Relaxed structures from a DFT study of the etch step (*Si)SiF3 + HF(g) + H2O(g) → *SiH + H2O(g) + SiF4(g) (HF breaking the last Si-Si back bond, with H2O as the proton's relay; once the site has reacted with 2 HF) on Si0.5Ge0.5(100)-(2×1), with one H on each dimer atom

They can include metastable forms, forms that only their symmetry keeps from distorting, and reference structures, such as a clean host or a free molecule. Many lattices were held, and may come from another functional. Learned potentials proposed many of the starting structures, and made any amorphous part.

A slab (3 F, 28 Ge, 25 H and 28 Si atoms), relaxed in r2SCAN+rVV10 with the first 32 atoms held:
84
Lattice="11.0667 0 0 0 11.0667 0 0 0 22.5" pbc="T T F"
H 3.598 0.842 6.015
H 9.121 0.841 6.005
H 4.704 1.916 6.021
H 10.257 1.954 6.036
H 0.807 3.582 6.037
H 6.372 3.599 6.016
H 1.93 4.685 6.029
H 7.483 4.721 6.046
H 9.133 6.326 6.044
H 3.584 6.371 6
H 4.724 7.489 6.036
H 10.237 7.505 6.044
H 0.831 9.102 6.049
H 6.342 9.119 6.042
H 1.928 10.234 6.016
H 7.467 10.225 6.018
Ge 2.767 0 6.959
Ge 8.3 0 6.959
Si 0 2.767 6.959
Ge 5.533 2.767 6.959
Ge 2.767 5.533 6.959
Si 8.3 5.533 6.959
Si 0 8.3 6.959
Si 5.533 8.3 6.959
Si 1.383 1.383 8.343
Ge 6.917 1.383 8.343
Si 4.15 4.15 8.343
Ge 9.683 4.15 8.343
Si 1.383 6.917 8.343
Si 6.917 6.917 8.343
Ge 4.15 9.683 8.343
Ge 9.683 9.683 8.343
Si 2.724 2.798 9.672
Si 0.042 5.543 9.723
Ge 5.53 5.535 9.722
Si 8.281 8.293 9.693
Si 5.549 11.048 9.698
Ge 11.06 0.046 9.767
Ge 8.333 2.734 9.789
Ge 2.747 8.274 9.751
Ge 4.138 1.382 10.985
Si 1.35 4.117 11.109
Si 6.944 4.172 11.054
Ge 9.706 6.965 11.078
Si 1.404 9.72 11.073
Ge 6.899 9.655 11.121
Si 9.706 1.385 11.243
Ge 4.15 6.909 11.23
Ge 5.531 2.795 12.363
Si 8.29 5.539 12.359
Si 2.81 11.028 12.357
Ge 0.049 8.424 12.521
Si 0.031 2.765 12.567
Ge 2.692 5.465 12.599
Si 5.564 8.303 12.607
Ge 8.268 11.055 12.613
Si 1.523 1.322 13.743
Si 6.94 6.783 13.816
Si 4.139 9.747 13.831
Ge 6.802 1.453 13.939
Ge 4.183 4.058 13.947
Ge 9.622 4.221 13.861
Ge 1.315 6.949 13.987
Si 9.601 9.599 13.989
H 0.762 0.275 14.484
Si 4.999 0.441 15.131
Si 6.014 5.059 15.102
Ge 8.712 7.682 15.132
Ge 3.253 2.153 15.165
Ge 7.75 3.336 15.172
Si 10.51 6.024 15.157
Ge 2.844 8.342 15.265
F 10.147 1.4 15.75
Si 9.931 10.894 15.895
H 3.829 7.428 16.027
H 2.077 9.172 16.307
H 5.365 0.028 16.514
H 5.686 5.498 16.489
H 2.788 2.508 16.592
H 8.121 3.017 16.633
H 10.823 5.625 16.559
H 8.284 8.034 16.571
F 8.545 10.808 16.672
F 11.033 10.389 16.915

A slab (3 F, 28 Ge, 25 H and 28 Si atoms), relaxed in r2SCAN+rVV10 with the first 32 atoms held:
84
Lattice="11.0667 0 0 0 11.0667 0 0 0 22.5" pbc="T T F"
H 3.598 0.842 6.015
H 9.121 0.841 6.005
H 4.704 1.916 6.021
H 10.257 1.954 6.036
H 0.807 3.582 6.037
H 6.372 3.599 6.016
H 1.93 4.685 6.029
H 7.483 4.721 6.046
H 9.133 6.326 6.044
H 3.584 6.371 6
H 4.724 7.489 6.036
H 10.237 7.505 6.044
H 0.831 9.102 6.049
H 6.342 9.119 6.042
H 1.928 10.234 6.016
H 7.467 10.225 6.018
Ge 2.767 0 6.959
Ge 8.3 0 6.959
Si 0 2.767 6.959
Ge 5.533 2.767 6.959
Ge 2.767 5.533 6.959
Si 8.3 5.533 6.959
Si 0 8.3 6.959
Si 5.533 8.3 6.959
Si 1.383 1.383 8.343
Ge 6.917 1.383 8.343
Si 4.15 4.15 8.343
Ge 9.683 4.15 8.343
Si 1.383 6.917 8.343
Si 6.917 6.917 8.343
Ge 4.15 9.683 8.343
Ge 9.683 9.683 8.343
Si 2.731 2.784 9.681
Si 0.053 5.515 9.683
Ge 5.533 5.535 9.722
Ge 2.759 8.284 9.747
Si 8.268 8.298 9.687
Si 5.522 11.056 9.741
Ge -0.001 0.048 9.766
Ge 8.344 2.737 9.789
Ge 9.674 6.881 10.987
Ge 4.053 1.343 11.079
Si 1.378 4.139 11.086
Si 6.933 4.154 11.052
Si 1.382 9.693 11.072
Si 9.737 1.41 11.246
Ge 4.171 6.929 11.227
Ge 6.928 9.683 11.153
Ge 5.548 2.757 12.364
Si 8.268 5.542 12.354
Ge 0.017 8.282 12.371
Si 2.668 10.991 12.505
Ge 8.355 0 12.644
Si 0.05 2.835 12.552
Ge 2.727 5.471 12.584
Si 5.569 8.332 12.622
Si 7 6.857 13.835
Ge 6.851 1.445 13.949
Si 1.462 1.453 13.885
Ge 4.278 4.122 13.914
Ge 9.624 4.257 13.857
Ge 1.314 6.935 13.937
Si 9.742 9.523 13.857
Si 4.121 9.739 13.882
H 10.801 10.182 14.67
Si 5.022 0.459 15.123
Ge 3.363 2.252 15.145
Si 6.082 5.117 15.104
Ge 8.8 7.758 15.14
Ge 7.77 3.348 15.177
Si 10.535 6.037 15.163
Ge 2.807 8.313 15.273
F 9.668 0.93 15.733
Si 0.172 1.188 15.809
H 3.748 7.37 16.053
H 2.003 9.127 16.3
H 5.362 0.072 16.522
F 0.236 2.623 16.5
H 5.714 5.525 16.491
H 2.957 2.587 16.595
H 8.16 3.045 16.637
H 10.866 5.628 16.556
H 8.361 8.174 16.558
F 0.736 0.166 16.881

A slab (3 F, 28 Ge, 25 H and 28 Si atoms), relaxed in r2SCAN+rVV10 with the first 32 atoms held:
84
Lattice="11.0667 0 0 0 11.0667 0 0 0 27.5" pbc="T T F"
H 3.598 0.842 6.015
H 9.121 0.841 6.005
H 4.704 1.916 6.021
H 10.257 1.954 6.036
H 0.807 3.582 6.037
H 6.372 3.599 6.017
H 1.93 4.685 6.029
H 7.483 4.721 6.046
H 9.133 6.326 6.044
H 3.584 6.371 6
H 4.724 7.489 6.036
H 10.237 7.505 6.044
H 0.831 9.102 6.049
H 6.342 9.119 6.042
H 1.928 10.234 6.017
H 7.467 10.225 6.018
Ge 2.767 0 6.959
Ge 8.3 0 6.959
Si 0 2.767 6.959
Ge 5.533 2.767 6.959
Ge 2.767 5.533 6.959
Si 8.3 5.533 6.959
Si 0 8.3 6.959
Si 5.533 8.3 6.959
Si 1.383 1.383 8.343
Ge 6.917 1.383 8.343
Si 4.15 4.15 8.343
Ge 9.683 4.15 8.343
Si 1.383 6.917 8.343
Si 6.917 6.917 8.343
Ge 4.15 9.683 8.343
Ge 9.683 9.683 8.343
Si 2.725 2.798 9.672
Si 0.043 5.542 9.723
Ge 5.529 5.536 9.722
Si 8.282 8.292 9.692
Si 5.548 11.048 9.698
Ge 11.06 0.046 9.765
Ge 8.333 2.733 9.789
Ge 2.746 8.274 9.752
Ge 4.136 1.38 10.986
Si 1.352 4.117 11.109
Si 6.944 4.171 11.053
Ge 9.708 6.966 11.077
Si 1.404 9.72 11.071
Ge 6.899 9.654 11.12
Si 9.706 1.384 11.242
Ge 4.15 6.909 11.231
Ge 5.531 2.794 12.364
Si 8.293 5.536 12.356
Si 2.81 11.026 12.357
Ge 0.05 8.426 12.521
Si 0.032 2.764 12.565
Ge 2.694 5.464 12.6
Si 5.564 8.301 12.607
Ge 8.271 11.051 12.612
Si 1.521 1.32 13.743
Si 6.939 6.778 13.812
Si 4.139 9.744 13.831
Ge 6.806 1.45 13.935
Ge 9.624 4.217 13.861
Ge 4.183 4.054 13.951
Ge 1.314 6.948 13.984
Si 9.601 9.597 13.99
H 0.759 0.274 14.485
Si 5.002 0.438 15.128
Si 6.015 5.056 15.103
Ge 8.709 7.677 15.126
Ge 3.253 2.147 15.165
Ge 7.749 3.332 15.171
Si 10.51 6.022 15.154
Ge 2.839 8.342 15.264
F 10.147 1.399 15.754
Si 9.924 10.894 15.897
H 3.82 7.43 16.032
H 2.067 9.175 16.299
H 5.367 0.025 16.512
H 5.69 5.498 16.489
H 2.79 2.5 16.593
H 8.119 3.012 16.632
H 10.823 5.628 16.557
H 8.281 8.031 16.565
F 8.53 10.814 16.663
F 11.015 10.388 16.926

A slab (4 F, 28 Ge, 28 H, 1 O and 28 Si atoms), relaxed in r2SCAN+rVV10 with the first 32 atoms held:
89
Lattice="11.0667 0 0 0 11.0667 0 0 0 27.5" pbc="T T F"
H 3.598 0.842 6.015
H 9.121 0.841 6.005
H 4.704 1.916 6.021
H 10.257 1.954 6.036
H 0.807 3.582 6.037
H 6.372 3.599 6.017
H 1.93 4.685 6.029
H 7.483 4.721 6.046
H 9.133 6.326 6.044
H 3.584 6.371 6
H 4.724 7.489 6.036
H 10.237 7.505 6.044
H 0.831 9.102 6.049
H 6.342 9.119 6.042
H 1.928 10.234 6.017
H 7.467 10.225 6.018
Ge 2.767 0 6.959
Ge 8.3 0 6.959
Si 0 2.767 6.959
Ge 5.533 2.767 6.959
Ge 2.767 5.533 6.959
Si 8.3 5.533 6.959
Si 0 8.3 6.959
Si 5.533 8.3 6.959
Si 1.383 1.383 8.343
Ge 6.917 1.383 8.343
Si 4.15 4.15 8.343
Ge 9.683 4.15 8.343
Si 1.383 6.917 8.343
Si 6.917 6.917 8.343
Ge 4.15 9.683 8.343
Ge 9.683 9.683 8.343
Si 2.726 2.798 9.669
Si 0.04 5.549 9.714
Ge 5.527 5.536 9.721
Si 8.286 8.291 9.694
Si 5.558 11.043 9.708
Ge 11.06 0.045 9.769
Ge 8.334 2.727 9.788
Ge 2.739 8.279 9.753
Ge 4.124 1.367 10.987
Si 6.941 4.162 11.045
Si 1.36 4.14 11.088
Ge 9.712 6.963 11.079
Si 1.381 9.704 11.086
Ge 6.936 9.668 11.139
Si 9.707 1.386 11.247
Ge 4.145 6.915 11.226
Si 8.282 5.534 12.343
Ge 5.518 2.79 12.356
Si 2.779 11.027 12.367
Si 0.039 2.797 12.527
Ge 2.681 5.483 12.605
Si 5.569 8.308 12.582
Ge 0.019 8.421 12.55
Ge 8.341 11.027 12.666
Si 1.48 1.35 13.725
Ge 9.654 4.246 13.842
Si 6.925 6.78 13.789
Si 4.126 9.724 13.812
Ge 6.819 1.438 13.905
Ge 4.171 4.054 13.94
Ge 1.305 6.958 14.012
Si 9.672 9.617 14.098
H 0.588 0.391 14.42
Si 4.964 0.461 15.06
Ge 7.745 3.36 15.09
Si 5.997 5.069 15.083
Ge 8.676 7.677 15.106
Ge 3.212 2.167 15.157
Si 10.489 6.042 15.18
Ge 2.922 8.268 15.274
H 3.986 7.283 15.816
F 9.588 0.899 15.879
Si 10.36 10.493 16.207
H 5.319 0.033 16.474
H 5.702 5.478 16.487
H 8.193 7.972 16.543
H 2.334 9.031 16.463
H 2.801 2.491 16.606
H 8.136 3.071 16.588
H 10.784 5.618 16.576
F 10.956 8.983 16.565
F 0.585 0.169 16.808
H 6.667 0.553 17.127
H 7.794 1.687 17.119
H 8.234 0.16 17.549
F 9.232 10.3 17.469
O 7.467 0.88 17.616

A slab (4 F, 28 Ge, 28 H, 1 O and 28 Si atoms), relaxed in r2SCAN+rVV10 with the first 32 atoms held:
89
Lattice="11.0667 0 0 0 11.0667 0 0 0 27.5" pbc="T T F"
H 3.598 0.842 6.015
H 9.121 0.841 6.005
H 4.704 1.916 6.021
H 10.257 1.954 6.036
H 0.807 3.582 6.037
H 6.372 3.599 6.017
H 1.93 4.685 6.029
H 7.483 4.721 6.046
H 9.133 6.326 6.044
H 3.584 6.371 6
H 4.724 7.489 6.036
H 10.237 7.505 6.044
H 0.831 9.102 6.049
H 6.342 9.119 6.042
H 1.928 10.234 6.017
H 7.467 10.225 6.018
Ge 2.767 0 6.959
Ge 8.3 0 6.959
Si 0 2.767 6.959
Ge 5.533 2.767 6.959
Ge 2.767 5.533 6.959
Si 8.3 5.533 6.959
Si 0 8.3 6.959
Si 5.533 8.3 6.959
Si 1.383 1.383 8.343
Ge 6.917 1.383 8.343
Si 4.15 4.15 8.343
Ge 9.683 4.15 8.343
Si 1.383 6.917 8.343
Si 6.917 6.917 8.343
Ge 4.15 9.683 8.343
Ge 9.683 9.683 8.343
Si 2.726 2.795 9.674
Si 0.046 5.529 9.702
Ge 5.531 5.536 9.723
Ge 2.75 8.281 9.748
Si 8.272 8.295 9.691
Si 5.54 11.05 9.716
Ge 11.063 0.047 9.766
Ge 8.337 2.735 9.791
Ge 4.103 1.365 11.016
Ge 9.689 6.922 11.03
Si 1.362 4.133 11.099
Si 6.938 4.164 11.056
Si 1.392 9.707 11.071
Ge 6.913 9.67 11.143
Si 9.72 1.397 11.245
Ge 4.157 6.921 11.229
Ge 5.535 2.777 12.363
Si 8.28 5.538 12.36
Ge 0.014 8.362 12.439
Si 2.746 11.028 12.409
Si 0.044 2.797 12.557
Ge 2.708 5.474 12.596
Si 5.56 8.317 12.619
Ge 8.318 11.057 12.634
Si 1.499 1.386 13.799
Si 6.955 6.809 13.828
Si 4.119 9.753 13.847
Ge 6.826 1.442 13.935
Ge 4.221 4.085 13.935
Ge 9.627 4.231 13.862
Si 9.664 9.557 13.931
Ge 1.3 6.951 13.953
H 0.659 0.548 14.687
H 10.484 10.296 14.919
Si 4.995 0.465 15.115
Si 6.04 5.076 15.106
Ge 8.743 7.713 15.122
Ge 3.283 2.209 15.157
Ge 7.756 3.332 15.164
Si 10.517 6.028 15.161
Ge 2.738 8.411 15.262
H 3.637 7.562 16.187
H 1.871 9.314 16.163
H 5.354 0.062 16.512
H 5.701 5.497 16.497
F 10.63 2.002 16.611
H 2.845 2.551 16.596
H 8.117 3.019 16.634
H 10.842 5.626 16.56
H 8.31 8.109 16.561
O 8.488 0.132 16.683
H 8.469 10.239 16.793
H 7.646 0.439 17.039
F 11.004 10.699 17.621
Si 10.785 1.154 17.916
F 1.028 1.656 18.622
F 9.613 1.406 18.92

A slab (4 F, 28 Ge, 28 H, 1 O and 28 Si atoms), relaxed in r2SCAN+rVV10 with the first 32 atoms held:
89
Lattice="11.0667 0 0 0 11.0667 0 0 0 27.5" pbc="T T F"
H 3.598 0.842 6.015
H 9.121 0.841 6.005
H 4.704 1.916 6.021
H 10.257 1.954 6.036
H 0.807 3.582 6.037
H 6.372 3.599 6.017
H 1.93 4.685 6.029
H 7.483 4.721 6.046
H 9.133 6.326 6.044
H 3.584 6.371 6
H 4.724 7.489 6.036
H 10.237 7.505 6.044
H 0.831 9.102 6.049
H 6.342 9.119 6.042
H 1.928 10.234 6.017
H 7.467 10.225 6.018
Ge 2.767 0 6.959
Ge 8.3 0 6.959
Si 0 2.767 6.959
Ge 5.533 2.767 6.959
Ge 2.767 5.533 6.959
Si 8.3 5.533 6.959
Si 0 8.3 6.959
Si 5.533 8.3 6.959
Si 1.383 1.383 8.343
Ge 6.917 1.383 8.343
Si 4.15 4.15 8.343
Ge 9.683 4.15 8.343
Si 1.383 6.917 8.343
Si 6.917 6.917 8.343
Ge 4.15 9.683 8.343
Ge 9.683 9.683 8.343
Si 2.725 2.799 9.672
Si 0.042 5.544 9.724
Ge 5.53 5.536 9.722
Si 8.281 8.291 9.695
Si 5.547 11.048 9.701
Ge 11.06 0.047 9.765
Ge 8.333 2.733 9.788
Ge 2.747 8.274 9.751
Ge 4.137 1.382 10.988
Si 1.355 4.123 11.109
Si 6.944 4.168 11.053
Ge 9.702 6.962 11.081
Si 1.407 9.723 11.067
Ge 6.899 9.652 11.127
Si 9.707 1.389 11.24
Ge 4.152 6.909 11.23
Ge 5.534 2.793 12.368
Si 8.292 5.525 12.364
Si 2.807 11.029 12.357
Ge 0.06 8.422 12.513
Si 0.034 2.77 12.561
Ge 2.706 5.461 12.603
Si 5.563 8.294 12.613
Ge 8.271 11.06 12.611
Si 1.51 1.321 13.74
Si 6.929 6.756 13.819
Si 4.138 9.745 13.83
Ge 6.81 1.453 13.942
Ge 9.625 4.211 13.876
Ge 4.194 4.052 13.96
Ge 1.316 6.944 13.978
Si 9.599 9.591 13.971
H 0.713 0.298 14.469
Si 5 0.439 15.124
Si 6.023 5.041 15.137
Ge 8.705 7.666 15.104
Ge 3.247 2.145 15.16
Ge 7.764 3.317 15.204
Si 10.519 6.021 15.16
Ge 2.793 8.386 15.261
Si 9.809 10.728 15.99
F 10.357 1.142 16.148
H 3.726 7.535 16.148
H 1.954 9.277 16.2
H 5.354 0.025 16.511
H 5.673 5.49 16.512
H 8.262 8.084 16.52
F 8.32 10.837 16.547
H 2.789 2.494 16.591
H 8.152 2.957 16.647
H 10.876 5.638 16.551
F 10.587 9.879 17.109
F 8.382 5.653 17.752
H 8.985 6.316 18.085
H 10.164 8.209 18.112
O 10.027 7.419 18.653
H 9.821 7.744 19.535

A slab (4 F, 28 Ge, 28 H, 1 O and 28 Si atoms), relaxed in r2SCAN+rVV10 with the first 32 atoms held:
89
Lattice="11.0667 0 0 0 11.0667 0 0 0 27.5" pbc="T T F"
H 3.598 0.842 6.015
H 9.121 0.841 6.005
H 4.704 1.916 6.021
H 10.257 1.954 6.036
H 0.807 3.582 6.037
H 6.372 3.599 6.017
H 1.93 4.685 6.029
H 7.483 4.721 6.046
H 9.133 6.326 6.044
H 3.584 6.371 6
H 4.724 7.489 6.036
H 10.237 7.505 6.044
H 0.831 9.102 6.049
H 6.342 9.119 6.042
H 1.928 10.234 6.017
H 7.467 10.225 6.018
Ge 2.767 0 6.959
Ge 8.3 0 6.959
Si 0 2.767 6.959
Ge 5.533 2.767 6.959
Ge 2.767 5.533 6.959
Si 8.3 5.533 6.959
Si 0 8.3 6.959
Si 5.533 8.3 6.959
Si 1.383 1.383 8.343
Ge 6.917 1.383 8.343
Si 4.15 4.15 8.343
Ge 9.683 4.15 8.343
Si 1.383 6.917 8.343
Si 6.917 6.917 8.343
Ge 4.15 9.683 8.343
Ge 9.683 9.683 8.343
Si 2.724 2.802 9.671
Si 0.043 5.543 9.723
Ge 5.527 5.535 9.722
Si 8.285 8.292 9.693
Si 5.549 11.048 9.698
Ge 11.063 0.041 9.767
Ge 8.333 2.732 9.79
Ge 2.746 8.272 9.752
Ge 4.135 1.383 10.981
Si 1.354 4.124 11.111
Si 6.941 4.17 11.051
Ge 9.711 6.967 11.08
Si 1.401 9.711 11.077
Ge 6.903 9.655 11.12
Si 9.707 1.381 11.24
Ge 4.151 6.91 11.233
Si 8.289 5.539 12.348
Si 2.813 11.025 12.349
Ge 5.532 2.789 12.366
Ge 0.057 8.413 12.539
Si 0.03 2.766 12.557
Ge 2.685 5.481 12.613
Si 5.566 8.304 12.603
Ge 8.277 11.046 12.615
Si 1.515 1.316 13.728
Ge 9.627 4.228 13.843
Si 6.947 6.788 13.809
Si 4.136 9.74 13.821
Ge 6.811 1.446 13.938
Ge 4.18 4.06 13.948
Ge 1.32 6.951 14.034
Si 9.604 9.589 13.999
H 0.761 0.273 14.479
Si 5.01 0.424 15.122
Ge 3.259 2.131 15.14
Si 6.032 5.051 15.082
Ge 8.715 7.67 15.14
Ge 7.767 3.328 15.163
Si 10.506 6.004 15.176
Ge 2.826 8.389 15.296
F 10.136 1.4 15.732
Si 9.927 10.895 15.901
H 3.837 7.53 16.085
H 2.062 9.294 16.266
H 5.36 0.022 16.512
H 5.721 5.502 16.478
H 2.774 2.448 16.582
H 8.127 3.027 16.63
H 10.76 5.541 16.563
H 8.27 8.028 16.571
F 8.534 10.813 16.665
F 11.028 10.414 16.927
H 3.931 5.286 17.191
H 2.822 4.227 17.305
O 3.104 5.085 17.65
H 2.064 6.285 17.692
F 1.473 7.037 17.679

A slab (4 F, 28 Ge, 28 H, 1 O and 28 Si atoms), relaxed in r2SCAN+rVV10 with the first 32 atoms held:
89
Lattice="11.0667 0 0 0 11.0667 0 0 0 27.5" pbc="T T F"
H 3.598 0.842 6.015
H 9.121 0.841 6.005
H 4.704 1.916 6.021
H 10.257 1.954 6.036
H 0.807 3.582 6.037
H 6.372 3.599 6.017
H 1.93 4.685 6.029
H 7.483 4.721 6.046
H 9.133 6.326 6.044
H 3.584 6.371 6
H 4.724 7.489 6.036
H 10.237 7.505 6.044
H 0.831 9.102 6.049
H 6.342 9.119 6.042
H 1.928 10.234 6.017
H 7.467 10.225 6.018
Ge 2.767 0 6.959
Ge 8.3 0 6.959
Si 0 2.767 6.959
Ge 5.533 2.767 6.959
Ge 2.767 5.533 6.959
Si 8.3 5.533 6.959
Si 0 8.3 6.959
Si 5.533 8.3 6.959
Si 1.383 1.383 8.343
Ge 6.917 1.383 8.343
Si 4.15 4.15 8.343
Ge 9.683 4.15 8.343
Si 1.383 6.917 8.343
Si 6.917 6.917 8.343
Ge 4.15 9.683 8.343
Ge 9.683 9.683 8.343
Si 2.725 2.8 9.668
Si 0.04 5.548 9.718
Ge 5.527 5.534 9.721
Si 8.282 8.295 9.693
Si 5.557 11.044 9.701
Ge 11.06 0.043 9.769
Ge 8.333 2.728 9.791
Ge 2.742 8.275 9.752
Ge 4.14 1.38 10.976
Si 6.939 4.166 11.049
Si 1.349 4.126 11.097
Ge 9.702 6.965 11.076
Si 1.395 9.711 11.079
Ge 6.918 9.661 11.135
Si 9.704 1.377 11.249
Ge 4.146 6.911 11.228
Si 8.28 5.539 12.346
Si 2.808 11.031 12.343
Ge 5.532 2.785 12.364
Si 0.025 2.78 12.544
Ge 0.035 8.417 12.536
Ge 2.688 5.464 12.599
Si 5.567 8.302 12.594
Ge 8.3 11.039 12.658
Si 1.516 1.341 13.709
Ge 9.612 4.223 13.842
Si 6.936 6.786 13.802
Si 4.149 9.754 13.81
Ge 6.809 1.45 13.944
Ge 4.177 4.05 13.941
Ge 1.295 6.929 13.996
Si 9.632 9.579 14.063
H 0.718 0.294 14.403
Si 4.995 0.44 15.127
Si 6.004 5.066 15.088
Ge 3.24 2.145 15.155
Ge 7.739 3.347 15.165
Si 10.479 6.007 15.164
Ge 8.685 7.666 15.157
Ge 2.824 8.366 15.226
F 9.969 1.416 15.576
Si 10.112 10.928 15.923
H 3.801 7.468 16.04
H 2.075 9.215 16.265
H 5.347 0.016 16.512
H 5.672 5.511 16.474
H 10.79 5.525 16.541
H 2.771 2.5 16.582
H 8.11 3.05 16.632
H 8.204 7.993 16.578
F 0.373 10.85 16.778
F 8.912 10.675 16.932
F 10.828 8.205 17.294
H 0.521 7.759 17.68
H 2.563 7.131 17.793
H 1.583 5.981 18.068
O 1.736 6.916 18.246

A slab (4 F, 28 Ge, 28 H, 1 O and 28 Si atoms), relaxed in r2SCAN+rVV10 with the first 32 atoms held:
89
Lattice="11.0667 0 0 0 11.0667 0 0 0 27.5" pbc="T T F"
H 3.598 0.842 6.015
H 9.121 0.841 6.005
H 4.704 1.916 6.021
H 10.257 1.954 6.036
H 0.807 3.582 6.037
H 6.372 3.599 6.017
H 1.93 4.685 6.029
H 7.483 4.721 6.046
H 9.133 6.326 6.044
H 3.584 6.371 6
H 4.724 7.489 6.036
H 10.237 7.505 6.044
H 0.831 9.102 6.049
H 6.342 9.119 6.042
H 1.928 10.234 6.017
H 7.467 10.225 6.018
Ge 2.767 0 6.959
Ge 8.3 0 6.959
Si 0 2.767 6.959
Ge 5.533 2.767 6.959
Ge 2.767 5.533 6.959
Si 8.3 5.533 6.959
Si 0 8.3 6.959
Si 5.533 8.3 6.959
Si 1.383 1.383 8.343
Ge 6.917 1.383 8.343
Si 4.15 4.15 8.343
Ge 9.683 4.15 8.343
Si 1.383 6.917 8.343
Si 6.917 6.917 8.343
Ge 4.15 9.683 8.343
Ge 9.683 9.683 8.343
Si 2.724 2.796 9.671
Si 0.043 5.541 9.723
Ge 5.53 5.538 9.721
Si 8.278 8.294 9.693
Si 5.545 11.049 9.699
Ge 11.063 0.045 9.766
Ge 8.335 2.733 9.789
Ge 2.747 8.275 9.752
Ge 4.133 1.38 10.988
Si 1.352 4.115 11.107
Si 6.943 4.171 11.051
Ge 9.703 6.965 11.074
Si 1.411 9.726 11.074
Ge 6.893 9.653 11.123
Si 9.711 1.385 11.241
Ge 4.151 6.911 11.233
Ge 5.528 2.796 12.359
Si 8.291 5.535 12.356
Si 2.811 11.031 12.372
Ge 0.056 8.421 12.51
Si 0.038 2.76 12.569
Ge 2.704 5.453 12.595
Si 5.557 8.304 12.618
Ge 8.265 11.058 12.603
Si 1.525 1.323 13.764
Si 6.936 6.775 13.813
Ge 6.791 1.445 13.927
Ge 9.62 4.21 13.859
Si 4.14 9.754 13.853
Ge 4.18 4.042 13.954
Ge 1.319 6.934 13.966
Si 9.598 9.594 13.969
H 0.746 0.285 14.498
Si 6.011 5.052 15.099
Si 10.513 6.018 15.142
Ge 8.714 7.675 15.116
Si 5.008 0.443 15.157
Ge 3.257 2.149 15.194
Ge 7.743 3.324 15.163
Ge 2.766 8.394 15.256
F 10.178 1.354 15.861
Si 9.818 10.873 15.896
H 1.863 9.268 16.14
H 3.667 7.557 16.19
H 5.444 0.043 16.517
H 5.689 5.496 16.486
H 10.828 5.634 16.549
F 8.363 10.859 16.539
H 2.795 2.545 16.605
H 8.118 3.006 16.624
H 8.304 8.042 16.558
F 10.76 10.254 17.031
F 3.162 10.999 17.753
H 2.568 10.47 18.29
H 0.715 9.666 18.528
H 1.733 8.661 19.086
O 1.505 9.596 19.08

A slab (28 Ge, 26 H and 27 Si atoms), relaxed in r2SCAN+rVV10 with the first 32 atoms held:
81
Lattice="11.0667 0 0 0 11.0667 0 0 0 27.5" pbc="T T F"
H 3.598 0.842 6.015
H 9.121 0.841 6.006
H 4.704 1.916 6.021
H 10.257 1.954 6.036
H 0.807 3.582 6.037
H 6.372 3.599 6.017
H 1.93 4.685 6.029
H 7.483 4.721 6.046
H 9.133 6.326 6.044
H 3.584 6.371 6
H 4.724 7.488 6.036
H 10.237 7.505 6.044
H 0.831 9.102 6.049
H 6.342 9.119 6.042
H 1.928 10.234 6.017
H 7.467 10.225 6.018
Ge 2.767 0 6.959
Ge 8.3 0 6.959
Si 0 2.767 6.959
Ge 5.533 2.767 6.959
Ge 2.767 5.533 6.959
Si 8.3 5.533 6.959
Si 0 8.3 6.959
Si 5.533 8.3 6.959
Si 1.383 1.383 8.343
Ge 6.917 1.383 8.343
Si 4.15 4.15 8.343
Ge 9.683 4.15 8.343
Si 1.383 6.917 8.343
Si 6.917 6.917 8.343
Ge 4.15 9.683 8.343
Ge 9.683 9.683 8.343
Si 2.729 2.794 9.674
Si 0.046 5.532 9.705
Ge 5.532 5.536 9.722
Si 8.274 8.294 9.69
Si 5.537 11.05 9.716
Ge 11.063 0.045 9.765
Ge 8.338 2.732 9.788
Ge 2.75 8.28 9.751
Ge 4.101 1.365 11.021
Ge 9.695 6.932 11.038
Si 1.368 4.134 11.097
Si 6.94 4.162 11.051
Si 1.393 9.709 11.074
Ge 6.908 9.663 11.137
Si 9.72 1.394 11.241
Ge 4.16 6.921 11.23
Ge 5.536 2.782 12.363
Si 8.281 5.54 12.352
Si 2.74 11.029 12.416
Si 0.048 2.797 12.547
Ge 0.021 8.373 12.457
Ge 2.715 5.473 12.6
Si 5.561 8.312 12.623
Ge 8.311 11.048 12.621
Si 1.495 1.394 13.806
Ge 9.634 4.234 13.843
Si 6.961 6.801 13.829
Si 4.121 9.754 13.848
Ge 6.825 1.436 13.927
Ge 4.228 4.083 13.947
Si 9.645 9.554 13.941
Ge 1.305 6.948 13.959
H 0.646 0.581 14.713
H 10.414 10.336 14.942
Si 5.003 0.457 15.123
Si 6.058 5.064 15.113
Ge 8.734 7.709 15.134
Ge 3.291 2.203 15.158
Ge 7.781 3.315 15.156
Si 10.513 6.03 15.154
Ge 2.767 8.388 15.264
H 3.69 7.518 16.145
H 1.922 9.263 16.216
H 5.36 0.051 16.513
H 5.726 5.487 16.504
H 2.851 2.548 16.597
H 8.194 2.966 16.604
H 10.836 5.617 16.551
H 8.298 8.087 16.566
